CoAu4Ni2Cu (P4mm)

CoAu4Ni2Cu was modelled from CoPt4Ni2Cu (P4mm; itself a constructed crystal) by replacing Pt by Au.

PBEsol: plane-wave DFT (our DFT code), gave the structure
PET-OMat-S: machine-learned potential, relaxed for itself
r2SCAN: meta-GGA DFT (our DFT code), relaxed for itself
optPBE-vdW: plane-wave DFT (VASP), relaxed for itself

Computing times, on virtual CPUs of a shared AMD EPYC server
Method | k-points | One run
PBEsol (our DFT code) | 13×13×3 | 2.8 min on 1 CPU
optPBE-vdW (VASP) | 13×13×3 | not given
r2SCAN (our DFT code) | 13×13×3 | 2.6 min on 1 CPU
HSE06 (our DFT code) | 11×11×3 | 76 s on 16 CPUs
PET-OMat-S | n/a | under 1 s on 1 CPU
PBEsol+DMFT (w2dynamics) | 12×12×2 | not given
One run is the wall time to compute the 8-atom cell from scratch, at fixed geometry with those k-points, plus any analysis of its bands, orbitals and charges, which differs between methods. DMFT's k-points and times are for primitive cells, which can have fewer atoms, and one run covers its bands and all the iterations of its loop.

A machine-learned potential finds that this structure, once disturbed, distorts and gains at least 7 meV per atom. Relaxed with PBEsol (GPAW) in place of PBEsol (our DFT code), this cell has proportions that differ by 2%, so its geometry is uncertain. optPBE-vdW is a nonlocal van der Waals functional whose exchange was fitted to molecular dimers. The density of states is a broadened average over interpolated bands, and can be 20% or more from the value at the Fermi level itself. The spins were started parallel, and another order may lie lower.

The crystal is tetragonal (P4mm). Its primitive cell in extended XYZ format, in Å:
8
Lattice="2.7807 0 0 0 2.7807 0 0 0 14.3259" pbc="T T T"
Co 0 0 0.028
Ni 0 0 3.578
Ni 0 0 7.116
Cu 0 0 10.704
Au 1.39 1.39 1.815
Au 1.39 1.39 5.351
Au 1.39 1.39 8.885
Au 1.39 1.39 12.538

Formation energy (eV/atom): PBEsol gives 0.102, PET-OMat-S gives 0.088, optPBE-vdW gives 0.096
Spin moment per atom (μB): PBEsol gives 0.27, r2SCAN gives 0.38, optPBE-vdW gives 0.27
Volume per atom (Å³): PBEsol gives 13.85, PET-OMat-S gives 14.49, optPBE-vdW gives 14.80
Bulk modulus (GPa): PBEsol gives 188, PET-OMat-S gives 153
Density of states at E_F (states/eV per atom): PBEsol gives 1.02, r2SCAN gives 0.82, optPBE-vdW gives 1.09
Shear modulus (GPa): PBEsol gives 48, PET-OMat-S gives 41

It has no band gap in PBEsol, and the states at the Fermi level are mainly Ni d and Co d. Dynamical mean-field theory (PBEsol+DMFT in w2dynamics; U = 7.3 eV and J = 0.88 eV on Co d; U = 8.5 eV and J = 0.93 eV on Ni d) describes the paramagnet at 600 K. Such results depend on U and J. The paramagnet is a metal whose quasiparticles are damped, so its mass enhancement is rough. It has a mass enhancement of 4.5 and unscreened d moments of up to 1.7 μB.

At 0 K, PBEsol finds no imaginary vibration at the zone centre, though PET-OMat-S finds it unstable, with imaginary vibration in a supercell of 32 atoms (down to 39i cm⁻¹). In PBEsol it is unstable against its elements.